Relaxed point defects in Ag2ZnSnSeS3 (Cm)

Each is one defect in a periodic cell, named by the atoms that it adds and removes. Nearby atoms may have rearranged, and its site needn't be the most stable one. Unless it was free, the lattice is the bulk crystal's, which may come from another functional.

One interstitial Sn atom (Ag12S18Se6Sn7Zn6, charge +2), loosely relaxed in r2SCAN:
49
Lattice="7.9177 -3.8906 6.1365 -7.9126 3.8906 6.1708 -7.9151 -7.7813 0.0172" pbc="T T T"
S -2.007 -2.061 1.562
S -6.044 -5.875 1.684
Sn -5.855 -3.74 2.862
Zn -5.967 -7.843 3.012
Zn -1.977 -3.892 3.012
Sn -2.125 -0.119 2.984
Sn 1.968 -3.851 3.072
Sn -2.167 -7.702 3.254
S -7.975 -3.406 4.081
Ag -8.002 -5.747 4.35
S -0.078 -3.89 4.372
S -4.067 -0.016 4.41
S -4.191 -7.78 4.536
Se -3.941 -3.811 4.516
Se -0.047 -0.361 4.535
Se -0.004 -7.698 4.587
Se -11.729 -3.964 4.576
Se 4.004 -3.815 4.577
Se -7.89 -0.012 4.571
Ag -0.035 -9.811 6.142
Ag -4.19 -5.857 6.135
Ag 4.014 -5.946 6.087
Ag -12.046 -1.937 6.227
Ag -3.963 -1.742 6.222
Ag -3.891 1.72 6.224
Ag -4.001 -9.573 6.311
Ag -0.099 -5.581 6.26
Ag -7.893 2.043 6.255
Ag -0.11 -2.427 6.402
Ag -8 -1.908 6.434
Sn -7.911 -4.781 6.924
S 2.023 -5.669 7.607
S -2.154 -5.785 7.666
S -1.971 -9.745 7.79
S 1.928 -2.003 7.81
S -5.892 1.971 7.755
S -5.902 -1.97 7.851
S -10.074 -1.941 7.856
S -2.06 -1.917 7.867
S -9.967 -5.876 7.997
S -5.882 -5.855 8.005
Zn -2.069 -7.707 8.968
Sn -2.055 -3.922 9.243
Zn 1.963 -3.915 9.163
Zn -5.871 -3.804 9.326
Zn -1.944 -0.093 9.299
Sn -5.967 -7.925 9.36
S -4.018 -3.956 10.672
S -0.061 -0.024 10.659

One interstitial Sn atom (Ag12S18Se6Sn7Zn6, charge +3, atomic moments summing to 0.7 μB), loosely relaxed in r2SCAN:
49
Lattice="7.9177 -3.8906 6.1365 -7.9126 3.8906 6.1708 -7.9151 -7.7813 0.0172" pbc="T T T"
S -5.903 -5.772 1.503
S -2.058 -2.051 1.644
Zn -5.963 -7.626 2.894
Sn -6.008 -3.871 2.977
Sn -2.021 -0.052 3.029
Zn -2.167 -3.856 3.085
Sn 1.489 -3.421 3.15
S -4.092 -7.869 4.33
S -8.031 -3.965 4.297
S -4.011 0.103 4.413
Se -7.856 -7.666 4.477
Se -11.742 -3.84 4.531
Se 4.118 -3.739 4.466
Se 0.006 -7.866 4.56
Se -4.069 -3.92 4.598
S -0.457 -3.831 4.63
Se -7.707 -0.085 4.634
Ag -4.837 -1.748 5.826
Ag -3.968 -6.1 6.1
Ag 0.047 -5.739 6.116
Ag -8.239 -2.265 6.077
Ag 0.037 -1.897 6.1
Ag 3.934 -5.816 6.185
Ag -7.957 -5.59 6.198
Ag -4.041 1.861 6.211
Ag -8.108 2.04 6.168
Ag -0.062 -9.906 6.276
Ag -4.128 -9.349 6.306
Ag -11.746 -1.881 6.253
S -1.968 -6.047 7.643
S -6.059 2.219 7.617
S -2.097 -9.806 7.689
S -5.946 -5.96 7.671
S -9.919 -5.842 7.729
S 1.953 -5.765 7.722
S 1.836 -2.014 7.783
S -6.113 -2.005 7.929
S -1.934 -2.016 7.916
S -9.841 -1.881 7.882
Zn -1.973 -7.934 9.051
Zn -6.205 -4.22 9.077
Zn 2.098 -3.914 9.114
Sn -4.024 -1.87 9.139
Sn -5.904 -7.834 9.228
Sn -1.699 -4.241 9.172
Sn -9.951 -3.908 9.222
Zn -1.63 0.243 9.189
S -3.948 -3.998 10.38
S -7.852 -7.779 10.654

One interstitial Sn atom (Ag12S18Se6Sn7Zn6, charge +1, atomic moments summing to 0.7 μB), loosely relaxed in r2SCAN:
49
Lattice="7.9177 -3.8906 6.1365 -7.9126 3.8906 6.1708 -7.9151 -7.7813 0.0172" pbc="T T T"
S -2.012 -2.008 1.544
S -6.064 -5.893 1.683
Sn -5.849 -3.758 2.85
Zn -5.998 -7.851 3.02
Zn -1.963 -3.858 2.968
Sn -2.139 -0.091 2.992
Sn 1.984 -3.853 3.066
Sn -2.215 -7.688 3.329
S -7.959 -3.409 4.088
Ag -7.975 -5.741 4.402
S -0.068 -3.863 4.352
S -4.091 -0.024 4.406
Se -3.922 -3.793 4.494
Se -0.079 -0.36 4.536
S -4.368 -7.775 4.63
Se 0.126 -7.682 4.646
Se -11.735 -3.933 4.586
Se 4.026 -3.85 4.561
Se -7.873 -0.002 4.554
Ag -0.05 -9.814 6.106
Ag 3.985 -5.969 6.096
Ag -4.237 -5.814 6.131
Ag -0.115 -5.559 6.241
Ag -3.994 -1.742 6.23
Ag -3.85 1.727 6.187
Ag -3.967 -9.601 6.287
Ag -12.024 -1.892 6.27
Ag -7.869 2.026 6.279
Ag -0.065 -2.422 6.402
Ag -7.99 -1.92 6.393
Sn -7.995 -4.79 7.004
S 2.004 -5.674 7.612
S -2.167 -5.81 7.652
S -1.963 -9.727 7.79
S -2.052 -1.973 7.838
S 1.959 -1.995 7.815
S -10.045 -1.852 7.816
S -5.867 1.968 7.751
S -5.906 -1.968 7.853
S -9.968 -6 7.951
S -5.909 -5.834 8.017
Zn -2.064 -7.709 8.982
Sn -2.041 -3.957 9.234
Zn 1.963 -3.912 9.151
Zn -5.861 -3.796 9.35
Zn -1.921 -0.146 9.257
Sn -5.96 -7.908 9.358
S -3.99 -3.96 10.659
S -0.059 -0.058 10.655

S in place of one Ag atom (Ag11S19Se6Sn6Zn6, charge +1), loosely relaxed in r2SCAN:
48
Lattice="7.9177 -3.8906 6.1365 -7.9126 3.8906 6.1708 -7.9151 -7.7813 0.0172" pbc="T T T"
S -2.008 -2.006 1.53
S -6.126 -5.893 1.825
Zn -1.964 -3.916 2.916
Zn -5.94 -8.003 3.126
Sn -6.015 -3.672 3.116
Sn -2.027 -0.208 3.136
S -0.093 -3.901 4.332
Se 0.004 -7.899 4.376
S -3.995 -7.814 4.363
Se 4.034 -3.917 4.426
S -4.091 -0.019 4.357
Se -11.885 -3.899 4.495
Se -3.909 -3.907 4.478
S -8.006 -3.839 4.473
Se -7.896 0.047 4.476
Se 0.03 -0.03 4.6
Ag -0.077 -5.825 5.986
Ag -3.787 -9.636 6.148
Ag -3.92 -6.027 6.126
Ag 3.886 -6.003 6.118
Ag -12.136 -1.788 6.141
Ag -4.111 1.785 6.131
Ag -7.976 2.217 6.057
Ag -7.965 -5.665 6.216
Ag 0.051 -2.181 6.212
Ag -8.098 -1.974 6.225
Ag -4.033 -1.817 6.159
S -0.046 -9.9 6.955
S -10.005 -5.88 7.659
S -5.91 -5.778 7.655
S -1.967 -5.843 7.715
S 1.888 -5.755 7.663
S -6.024 -1.953 7.684
S 2.121 -1.975 7.65
S -10.138 -1.899 7.691
S -2.008 -1.927 7.661
S -6.046 1.963 7.735
S -1.864 -9.697 7.968
Zn -5.988 -3.864 9.049
Zn -1.936 -0.009 9.026
Sn -5.999 -7.751 9.071
Sn -9.942 -3.91 9.084
Sn -2.051 -3.854 9.14
Zn 1.947 -3.842 9.059
Sn -5.98 -0.021 9.159
Zn -1.971 -7.543 9.257
S -7.982 -7.709 10.404
S -4.094 -3.883 10.466

S in place of one Zn atom (Ag12S19Se6Sn6Zn5, charge +2), loosely relaxed in r2SCAN:
48
Lattice="7.9177 -3.8906 6.1365 -7.9126 3.8906 6.1708 -7.9151 -7.7813 0.0172" pbc="T T T"
S -6.064 -5.66 1.413
S -2.016 -1.989 1.57
Zn -2.03 -3.904 2.945
Sn -6.023 -3.81 2.925
Sn -1.953 -0.021 2.951
Zn -5.834 0.008 3.077
S -5.727 -7.789 3.366
S -8.031 -3.935 4.325
S -0.121 -3.886 4.3
Se 3.949 -3.854 4.392
S -3.867 -0.041 4.443
Se -0.039 -7.679 4.537
Se -11.842 -3.905 4.548
Se -3.976 -3.91 4.453
S -4.093 -7.763 4.629
Se -7.845 -0.1 4.552
Se -7.562 -7.814 4.68
Ag -0.084 -9.808 6.047
Ag -8.054 2.033 6.027
Ag 3.913 -5.9 6.109
Ag -12.024 -1.755 6.093
Ag -4.154 1.756 6.145
Ag -7.979 -5.546 6.207
Ag -0.029 -5.516 6.204
Ag 0.021 -2.293 6.188
Ag -8.038 -2.243 6.181
Ag 3.863 -1.981 6.227
Ag -4.008 -1.873 6.188
Ag -4.076 -5.799 6.265
S -6.128 1.786 7.574
S -1.996 -9.707 7.735
S -10.005 -5.857 7.712
S -2.025 -5.878 7.733
S 1.977 -5.667 7.729
S -6.008 -2.104 7.711
S -10.031 -1.91 7.717
S -1.976 -1.918 7.712
S -6.037 -5.801 7.827
S 1.937 -1.994 7.827
Zn -2.025 -7.785 9.111
Sn -9.901 -3.876 9.089
Sn -6.034 -0.086 9.062
Zn -1.992 0 9.071
Sn -6.008 -7.784 9.236
Zn -5.915 -3.898 9.186
Sn -1.982 -3.894 9.156
S -3.99 -3.832 10.538
S -0.158 0.016 10.514

S in place of one Zn atom (Ag12S19Se6Sn6Zn5, charge +1, atomic moments summing to 0.7 μB), loosely relaxed in r2SCAN:
48
Lattice="7.9177 -3.8906 6.1365 -7.9126 3.8906 6.1708 -7.9151 -7.7813 0.0172" pbc="T T T"
S -6.059 -5.675 1.374
S -2.036 -1.983 1.579
Zn -2.02 -3.898 2.949
Sn -6.024 -3.849 2.883
Sn -1.908 -0.027 2.982
Zn -5.825 -0.002 3.07
S -5.716 -7.888 3.468
S -8.01 -3.929 4.314
S -0.101 -3.873 4.279
Se -3.985 -3.905 4.425
Se 3.938 -3.858 4.369
S -3.859 -0.049 4.424
Se -0.042 -7.682 4.523
Se -11.835 -3.893 4.538
Se -7.846 -0.09 4.523
Se -7.611 -7.817 4.747
S -4.047 -7.757 4.708
Ag -8.122 2.039 6.03
Ag -0.128 -9.809 6.057
Ag 3.9 -5.898 6.098
Ag -11.991 -1.741 6.095
Ag -4.09 1.757 6.128
Ag -8.003 -5.55 6.214
Ag -0.026 -5.522 6.183
Ag 0.004 -2.308 6.213
Ag -8.038 -2.222 6.171
Ag 3.879 -2.01 6.241
Ag -4.028 -1.88 6.177
Ag -4.084 -5.746 6.288
S -6.114 1.771 7.491
S -2.018 -5.877 7.724
S -10.004 -5.831 7.742
S 1.973 -5.675 7.723
S -6.015 -2.101 7.709
S -10.022 -1.904 7.721
S -1.993 -1.914 7.709
S -1.999 -9.718 7.759
S -6.046 -5.797 7.836
S 1.944 -1.999 7.83
Sn -6.033 -0.047 9.017
Zn -2.007 -7.785 9.116
Sn -1.98 -3.896 9.148
Sn -9.939 -3.85 9.132
Zn -1.988 0.006 9.075
Sn -6.003 -7.785 9.237
Zn -5.927 -3.89 9.185
S -3.99 -3.83 10.513
S -0.146 0.019 10.509

S in place of one Sn atom (Ag12S19Se6Sn5Zn6, charge +1, atomic moments summing to 0.8 μB), loosely relaxed in r2SCAN:
48
Lattice="7.9177 -3.8906 6.1365 -7.9126 3.8906 6.1708 -7.9151 -7.7813 0.0172" pbc="T T T"
S -5.952 -5.878 1.561
S -2.018 -1.906 1.568
Zn -5.89 -7.794 2.924
Zn -1.962 -3.856 2.909
Sn -5.996 -3.896 3.006
Sn -2.022 0.016 3.036
S -2.202 -7.812 3.151
S -3.838 -7.79 4.41
Se -0.326 -7.798 4.442
S -7.972 -3.901 4.418
S -0.086 -3.882 4.362
S -4.058 -0.015 4.387
Se -3.919 -3.903 4.472
Se 4.005 -3.905 4.473
Se 0.102 -0.056 4.485
Se -7.938 0.06 4.494
Se -11.85 -3.879 4.587
Ag -8.003 -5.765 6.133
Ag -0.114 -5.673 6.127
Ag -8.018 -2.023 6.11
Ag -0.07 -9.901 6.163
Ag -3.973 -9.662 6.172
Ag 3.885 -5.978 6.178
Ag -4.022 -5.904 6.19
Ag -0.063 -2.143 6.209
Ag -4.073 -1.833 6.182
Ag -11.821 -1.708 6.222
Ag -3.842 1.753 6.205
Ag -7.928 2.141 6.215
S -9.836 -6.014 7.731
S -6.015 -5.815 7.749
S 1.88 -5.812 7.71
S -6.057 -1.978 7.74
S -2.066 -1.969 7.722
S 1.96 -1.976 7.73
S -9.864 -1.718 7.653
S -5.902 1.967 7.725
S -2.003 -9.657 7.79
S -2.042 -5.897 7.782
Zn -6.077 -3.895 9.092
Zn 1.965 -3.899 9.111
Zn -1.953 -0.034 9.091
Sn -5.959 -7.788 9.196
Zn -1.983 -7.774 9.199
Sn -2.127 -3.902 9.183
Sn -5.985 0.005 9.176
S -4.189 -3.873 10.521
S -0.067 0 10.523

Se in place of one Ag atom (Ag11S18Se7Sn6Zn6, charge +1), loosely relaxed in r2SCAN:
48
Lattice="7.9177 -3.8906 6.1365 -7.9126 3.8906 6.1708 -7.9151 -7.7813 0.0172" pbc="T T T"
S -2.03 -1.998 1.547
S -5.994 -5.889 1.82
Zn -1.965 -3.912 2.92
Zn -5.922 -7.975 3.124
Sn -6.001 -3.687 3.11
Sn -2.046 -0.189 3.147
S -0.096 -3.896 4.339
Se 0.015 -7.88 4.361
S -3.983 -7.812 4.376
S -8.002 -3.857 4.447
Se 4.029 -3.923 4.434
S -4.11 -0.027 4.374
Se -11.88 -3.892 4.502
Se -3.902 -3.895 4.49
Se -7.896 0.044 4.483
Se -7.887 -7.79 4.592
Ag -0.081 -5.821 5.988
Ag -3.833 -9.64 6.142
Ag -3.923 -6.015 6.128
Ag 3.872 -6.009 6.125
Ag -12.1 -1.768 6.132
Ag -4.104 1.782 6.131
Ag -7.973 2.175 6.109
Ag -7.966 -5.663 6.213
Ag 0.036 -2.154 6.188
Ag -8.084 -1.998 6.199
Ag -4.029 -1.812 6.18
Se -0.044 -10.028 6.875
S -10.001 -5.868 7.664
S -5.914 -5.777 7.658
S -1.968 -5.837 7.716
S 1.881 -5.756 7.672
S 2.084 -1.965 7.66
S -10.104 -1.892 7.691
S -6.028 -1.947 7.686
S -2.001 -1.915 7.668
S -6.027 1.968 7.75
S -1.982 -9.703 7.965
Zn -5.975 -3.857 9.043
Zn -1.956 0.008 9.026
Sn -5.992 -7.743 9.078
Sn -9.939 -3.897 9.085
Sn -2.044 -3.849 9.139
Zn 1.94 -3.842 9.064
Zn -1.974 -7.56 9.239
Sn -5.984 -0.019 9.163
S -0.075 0.032 10.393
S -4.087 -3.874 10.462

Se in place of one Zn atom (Ag12S18Se7Sn6Zn5, charge +1, atomic moments summing to 0.7 μB), loosely relaxed in r2SCAN:
48
Lattice="7.9177 -3.8906 6.1365 -7.9126 3.8906 6.1708 -7.9151 -7.7813 0.0172" pbc="T T T"
S -6.042 -5.718 1.485
S -2.006 -1.962 1.614
Zn -2.021 -3.908 2.942
Sn -6 -3.827 2.93
Sn -2.123 0.022 3.007
Se -5.921 -8.399 3.316
S -8.002 -3.902 4.331
S -0.118 -3.939 4.322
S -4.09 0.042 4.422
S -3.772 -7.749 4.544
Se 0.127 -7.696 4.516
Se -3.954 -3.87 4.457
Se 3.975 -3.875 4.451
Se -11.86 -3.841 4.517
Se -7.875 0 4.545
Se -0.151 -0.044 4.654
Ag -0.036 -9.803 6.074
Ag 3.952 -5.948 6.142
Ag -8.01 -2.16 6.121
Ag -3.998 -1.803 6.139
Ag -8.103 2.142 6.069
Ag -3.989 -9.629 6.211
Ag -4.012 -5.862 6.176
Ag -7.987 -5.577 6.169
Ag -0.032 -5.575 6.223
Ag -0.1 -2.264 6.175
Ag -11.993 -1.728 6.184
Ag -4.013 1.889 6.167
S -1.994 -9.695 7.749
S -5.993 -5.81 7.737
S 1.978 -5.685 7.722
S -5.983 -2.111 7.685
S 1.916 -1.966 7.716
S -9.944 -1.897 7.713
S -2.035 -1.911 7.748
S -6.076 1.789 7.704
S -2.026 -5.861 7.752
S -9.95 -5.833 7.76
Zn -1.997 -7.782 9.119
Zn -5.87 -3.95 9.135
Zn 1.967 -3.838 9.131
Zn -1.99 0.01 9.09
Sn -5.996 -7.781 9.16
Sn -2.012 -3.888 9.176
Sn -9.819 -3.84 9.157
Sn -6.004 -0.226 9.179
S -8.029 -7.721 10.508
S -4.008 -3.86 10.539

Ag in place of one S atom (Ag13S17Se6Sn6Zn6, charge +1), relaxed in r2SCAN:
48
Lattice="7.9177 -3.8906 6.1365 -7.9126 3.8906 6.1708 -7.9151 -7.7813 0.0172" pbc="T T T"
S -5.964 -5.808 1.433
S -2.001 -1.958 1.604
Zn -6.398 -7.677 2.613
Zn -1.936 -3.94 2.874
Sn -6.018 -3.894 2.963
Sn -2.078 -0.007 3.051
Sn -2.24 -7.69 3.169
Ag -4.427 -9.013 3.88
S -8.003 -3.899 4.326
Se -3.907 -4.065 4.39
S -0.114 -3.884 4.36
Se 3.971 -3.881 4.406
S -4.055 -0.024 4.431
Se -7.862 -7.781 4.497
Se 0.013 -7.725 4.465
Se -11.828 -3.887 4.533
Se -7.873 -0.006 4.585
Ag -0.122 -9.79 6.061
Ag 0.068 -5.71 6.135
Ag -7.976 -5.643 6.106
Ag -0.13 -2.103 6.145
Ag -3.972 -1.975 6.054
Ag -11.774 -1.748 6.149
Ag 3.952 -6.068 6.167
Ag -7.921 -2.18 6.155
Ag -3.799 1.81 6.173
Ag -7.958 2.115 6.205
Ag 3.857 -2.292 6.436
Ag -3.98 -5.546 6.455
S -5.927 -2.051 7.703
S -9.853 -1.934 7.729
S -2.052 -1.901 7.744
S -5.886 1.942 7.747
S -1.982 -9.702 7.771
S -9.816 -5.794 7.782
S -6.039 -5.827 7.765
S -1.903 -5.84 7.762
S 1.999 -5.762 7.757
S 1.83 -1.987 7.782
Zn -1.869 0.067 9.023
Zn -2.007 -7.761 9.113
Sn -6.079 -0.112 9.129
Sn -5.988 -7.778 9.213
Zn -5.982 -3.924 9.156
Sn -1.993 -3.859 9.192
Zn 1.961 -3.888 9.181
S -4.04 -3.857 10.5
S -0.089 -0.014 10.543

Ag in place of one S atom (Ag13S17Se6Sn6Zn6, charge -1), loosely relaxed in r2SCAN:
48
Lattice="7.9177 -3.8906 6.1365 -7.9126 3.8906 6.1708 -7.9151 -7.7813 0.0172" pbc="T T T"
S -5.944 -5.839 1.377
S -2.136 -1.976 1.647
Zn -6.098 -7.734 2.656
Zn -2.007 -3.944 2.844
Sn -5.989 -3.932 2.91
Sn -2.15 -7.832 3.028
Sn -1.799 -0.103 3.389
S -8.018 -3.95 4.24
S -0.142 -3.793 4.342
Se -3.955 -4.074 4.445
Se 3.972 -3.643 4.353
S -4.164 -0.049 4.359
Ag -4.171 -8.673 4.526
Se 0.031 -7.719 4.455
Se -11.82 -3.914 4.528
Se -8.014 -0.134 4.516
Se -6.46 -7.639 4.983
Ag -0.161 -1.758 5.88
Ag -4.258 -6.213 6.01
Ag -4.051 -1.889 6.03
Ag -11.772 -1.705 6.036
Ag -0.169 -9.794 6.056
Ag -0.169 -5.677 6.102
Ag 3.897 -5.665 6.137
Ag -3.934 1.708 6.142
Ag -8.205 1.974 6.13
Ag -7.809 -5.512 6.16
Ag -7.89 -2.295 6.165
Ag 3.796 -2.498 6.843
S -9.798 -5.899 7.603
S -2.173 -5.883 7.632
S -2.045 -1.916 7.639
S -6.054 1.986 7.578
S 1.856 -5.797 7.689
S -9.874 -1.968 7.694
S -1.958 -9.802 7.807
S -5.942 -1.962 7.765
S -5.942 -5.762 7.939
S 1.647 -2.028 7.871
Zn -2.049 -7.818 8.994
Zn -1.887 0.022 8.96
Sn -2.073 -3.904 9.072
Sn -6.088 0.061 9.098
Zn 1.881 -3.964 9.193
Zn -5.918 -3.827 9.238
Sn -6.023 -7.796 9.26
S -3.999 -3.684 10.544
S -0.164 -0.039 10.549

Ag in place of one S atom (Ag13S17Se6Sn6Zn6, charge -3), loosely relaxed in r2SCAN:
48
Lattice="7.9177 -3.8906 6.1365 -7.9126 3.8906 6.1708 -7.9151 -7.7813 0.0172" pbc="T T T"
S -5.898 -5.753 1.349
S -2.185 -2.003 1.605
Zn -6.08 -7.697 2.554
Zn -2.087 -3.954 2.834
Sn -6.019 -3.888 2.927
Sn -2.181 -7.811 3.025
Sn 1.747 -3.882 3.146
Sn -1.828 -0.197 3.405
S -8.058 -3.987 4.238
S -4.2 -0.071 4.332
Se 0.037 -7.771 4.413
Se -4 -4.018 4.438
Ag -4.192 -8.751 4.511
Se 4.323 -3.565 4.46
Se -8.029 -0.133 4.511
Se -11.764 -3.968 4.58
S -0.589 -3.793 4.553
Se -6.432 -7.577 4.903
Ag -0.188 -1.657 5.727
Ag -4.241 -6.195 5.924
Ag -11.747 -1.694 5.969
Ag -0.145 -9.804 6.105
Ag -0.236 -5.741 6.071
Ag 3.815 -5.574 6.108
Ag -7.884 -2.356 6.132
Ag -3.983 -1.818 6.116
Ag -7.752 -5.479 6.213
Ag -3.957 1.601 6.203
Ag -8.185 1.982 6.156
Ag 3.841 -2.55 6.857
S -6.058 2.055 7.542
S -9.772 -5.889 7.598
S -5.952 -2.077 7.648
S -2.211 -5.909 7.677
S 1.796 -5.775 7.659
S -9.879 -1.963 7.661
S -1.966 -1.867 7.682
S 1.678 -2.011 7.819
S -1.913 -9.834 7.878
S -5.876 -5.83 7.944
Zn -2.062 -7.842 9.023
Zn -1.779 0.068 9.019
Sn -2.089 -3.88 9.062
Zn -5.922 -3.817 9.138
Zn 1.842 -3.939 9.15
Sn -5.939 -7.842 9.283
S -4.027 -3.657 10.524
S -0.051 -0.03 10.569

Ag in place of one Se atom (Ag13S18Se5Sn6Zn6, charge +1), loosely relaxed in r2SCAN:
48
Lattice="7.9177 -3.8906 6.1365 -7.9126 3.8906 6.1708 -7.9151 -7.7813 0.0172" pbc="T T T"
S -5.999 -5.853 1.557
S -2.079 -1.937 1.611
Zn -5.623 -7.773 2.737
Zn -2.007 -3.834 2.945
Sn -5.951 -3.895 3.037
Sn -1.864 -0.006 3.145
S -0.078 -3.73 4.337
S -4.056 -7.767 4.398
S -8.004 -4.053 4.36
S -4.01 -0.01 4.371
Se 0.038 -7.777 4.538
Se -3.909 -3.889 4.536
Se 4.011 -3.924 4.492
Se -7.864 -0.002 4.536
Se -11.835 -3.862 4.563
Ag -7.589 -7.779 4.759
Ag -3.99 -9.617 6.134
Ag -0.039 -5.577 6.069
Ag -7.999 -2.186 6.068
Ag -4.004 1.763 6.129
Ag -0.156 -9.911 6.195
Ag -3.9 -5.971 6.203
Ag 3.854 -6.023 6.178
Ag -11.86 -1.749 6.223
Ag -4.088 -1.743 6.177
Ag -8.058 2.116 6.195
Ag -7.921 -5.418 6.377
Ag -0.013 -2.366 6.36
S -2.06 -1.923 7.741
S -5.997 1.977 7.714
S -2.075 -9.731 7.787
S -9.964 -5.865 7.777
S -1.94 -5.882 7.768
S -5.917 -5.817 7.765
S 1.893 -5.813 7.756
S -6.041 -1.977 7.758
S 1.985 -1.962 7.757
S -9.882 -1.9 7.782
Zn -2.021 -7.822 9.109
Zn -5.935 -3.873 9.15
Zn 2.024 -3.91 9.143
Zn -1.957 -0.017 9.123
Sn -5.977 -7.781 9.226
Sn -9.915 -3.873 9.202
Sn -2.016 -3.904 9.191
Sn -5.95 0.005 9.166
S -4.042 -3.892 10.535
S -0.09 0.004 10.53

Ag in place of one Se atom (Ag13S18Se5Sn6Zn6, charge -1), loosely relaxed in r2SCAN:
48
Lattice="7.9177 -3.8906 6.1365 -7.9126 3.8906 6.1708 -7.9151 -7.7813 0.0172" pbc="T T T"
S -5.904 -5.914 1.47
S -2.087 -1.924 1.568
Zn -5.33 -7.772 2.773
Zn -1.933 -3.88 2.818
Sn -2.402 -7.801 2.926
Sn -5.9 -3.957 2.929
Sn -2.023 0.001 3.146
S -7.938 -4.08 4.269
S -0.032 -3.697 4.281
S -4.182 -0.107 4.348
Se -0.194 -7.77 4.446
Se -3.842 -4.029 4.44
Se 4.074 -3.749 4.445
Se -7.979 -0.055 4.541
Se -11.78 -3.899 4.565
Ag -7.819 -7.727 4.686
S -5.473 -7.74 5.001
Ag -0.096 -5.617 5.963
Ag -4.012 -9.405 6.139
Ag 3.854 -5.835 6.142
Ag -7.83 -2.295 6.056
Ag -4.051 -1.897 6.103
Ag -3.86 1.669 6.09
Ag -0.109 -9.821 6.154
Ag -3.928 -6.135 6.16
Ag -11.728 -1.723 6.162
Ag -8 2.065 6.214
Ag -7.713 -5.392 6.341
Ag -0.014 -2.339 6.324
S -9.77 -5.957 7.606
S -2.108 -9.724 7.709
S -1.977 -5.878 7.724
S 1.845 -5.829 7.701
S -9.737 -1.882 7.66
S -2.062 -1.948 7.731
S -5.886 2.018 7.653
S -5.958 -1.964 7.801
S -5.844 -5.743 7.949
S 1.937 -2 7.856
Zn -1.896 0.025 9.039
Zn -2.009 -7.837 9.052
Zn 1.868 -3.949 9.145
Sn -5.893 0.077 9.13
Sn -2.116 -3.913 9.184
Sn -5.975 -7.785 9.269
Zn -6.082 -3.825 9.279
S -4.103 -3.794 10.573
S -0.096 -0.021 10.563

Ag in place of one Se atom (Ag13S18Se5Sn6Zn6, charge -3), loosely relaxed in r2SCAN:
48
Lattice="7.9177 -3.8906 6.1365 -7.9126 3.8906 6.1708 -7.9151 -7.7813 0.0172" pbc="T T T"
S -5.978 -5.859 1.385
S -2.21 -1.893 1.461
Zn -5.447 -7.757 2.657
Zn -2.062 -3.777 2.805
Sn -2.361 -7.769 2.882
Sn -6.01 -3.966 2.924
Sn -1.916 0.062 3.033
Sn 1.946 -4.024 3.132
Zn -5.959 -0.088 3.069
S -7.996 -4.123 4.315
S -4.051 -0.085 4.348
Se -0.145 -7.603 4.408
Se -3.942 -4.094 4.376
Se 4.301 -3.494 4.54
S -0.505 -3.368 4.514
Ag 0.156 -0.927 4.463
Se -11.7 -3.915 4.636
Se -7.942 -0.02 4.572
S -5.658 -7.499 4.891
Ag -7.697 -6.153 5.916
Ag -0.191 -9.685 6.046
Ag -4.037 -9.053 5.983
Ag 3.742 -5.638 5.958
Ag -0.132 -5.424 5.97
Ag -7.777 -2.275 6.026
Ag -3.881 -1.945 6.006
Ag -11.717 -1.735 6.216
Ag -3.788 1.619 6.202
Ag -3.968 -6.048 6.294
Ag -7.964 2.07 6.351
Ag 0.022 -2.519 6.799
S -2.162 -9.605 7.635
S -9.6 -5.923 7.572
S -5.828 -2.214 7.556
S 1.831 -5.807 7.707
S -9.698 -1.808 7.668
S -5.827 1.996 7.664
S -1.98 -5.819 7.807
S 2.119 -2.019 7.915
S -2.122 -1.875 7.893
S -5.954 -5.865 7.964
Zn -1.978 -7.822 9.078
Zn -6.057 -3.849 9.135
Zn -1.83 0.153 9.123
Sn -2.139 -3.865 9.286
Sn -5.901 -7.819 9.368
S -4.165 -3.813 10.615
S -0.023 -0.032 10.632

Ag in place of one Zn atom (Ag13S18Se6Sn6Zn5, charge -1), relaxed in r2SCAN:
48
Lattice="7.9177 -3.8906 6.1365 -7.9126 3.8906 6.1708 -7.9151 -7.7813 0.0172" pbc="T T T"
S -5.997 -5.72 1.478
S -2.048 -1.971 1.604
Ag -5.956 -7.787 2.937
Sn -5.991 -3.852 2.955
Zn -1.984 -3.886 2.962
Sn -2.014 -7.768 3.085
Sn -2.047 -0.016 3.075
S -0.081 -3.9 4.335
S -7.989 -3.88 4.355
S -4.095 -0.001 4.378
S -3.942 -7.783 4.479
Se 0.093 -7.776 4.506
Se -11.841 -3.898 4.534
Se -3.94 -3.888 4.479
Se 3.962 -3.892 4.463
Se -7.895 -0.022 4.521
Se -0.085 0.003 4.618
Ag -0.118 -9.865 6.148
Ag 3.902 -5.965 6.134
Ag -0.057 -5.668 6.143
Ag -4.017 -1.8 6.148
Ag -3.994 -9.604 6.191
Ag -3.996 -5.961 6.182
Ag -7.999 -5.634 6.185
Ag -7.99 -2.137 6.188
Ag -0.086 -2.138 6.157
Ag -11.901 -1.772 6.172
Ag -3.965 1.756 6.18
Ag -8.029 2.079 6.156
S -6.001 1.822 7.628
S 1.934 -5.725 7.719
S -5.975 -2.056 7.733
S 1.919 -1.971 7.731
S -2.034 -9.72 7.785
S -2.01 -5.873 7.751
S -9.928 -5.843 7.805
S -5.98 -5.82 7.752
S -9.937 -1.922 7.782
S -2.035 -1.913 7.755
Zn -1.977 -7.792 9.127
Zn -5.915 -3.922 9.128
Zn 1.964 -3.862 9.118
Sn -5.998 -0.042 9.108
Zn -1.988 0.007 9.13
Sn -5.987 -7.788 9.183
Sn -2.023 -3.895 9.166
S -4.027 -3.884 10.522
S -0.091 -0.004 10.523
